Relaxed surfaces of Hg3V2O6 (C2/m)

Miller indices refer to the conventional cell with roughly a = 22.9 Å, b = 3.6 Å, c = 4.9 Å, beta = 99.9°. A slab's termination, or an adsorbate's site, needn't be the most stable one. Unless it was free, the lattice is the bulk crystal's, which may come from another functional.

A (40-1) slab (9 Hg, 18 O and 6 V atoms), relaxed in r2SCAN:
33
Lattice="3.5515 0 0 1.7758 13.3593 0 0 0 27.9653" pbc="T T F"
O 1.776 0.514 7.477
O 3.552 11.309 8.13
V 3.552 12.921 8.73
Hg 3.552 9.453 9.007
O 1.776 12.926 9.414
Hg 3.552 6.978 9.8
O 1.776 0.783 10.351
Hg 3.552 4.415 10.473
V 3.552 0.8 10.943
O 3.552 2.477 11.376
O 3.552 10.352 11.518
O 3.552 7.843 12.321
O 1.776 13.332 12.332
V 3.552 9.485 12.859
Hg 3.552 5.96 13.365
O 1.776 9.507 13.496
Hg 3.552 3.421 13.983
O 3.552 10.693 14.47
Hg 3.552 0.881 14.6
V 1.776 10.716 15.107
O 3.552 6.868 15.633
O 1.776 12.358 15.644
O 1.776 9.848 16.448
O 3.552 4.364 16.589
V 3.552 6.042 17.022
Hg 3.552 2.426 17.492
O 1.776 6.058 17.614
Hg 1.776 13.222 18.166
O 3.552 7.274 18.551
Hg 1.776 10.747 18.958
V 1.776 7.279 19.235
O 1.776 8.891 19.835
O 1.776 6.328 20.488
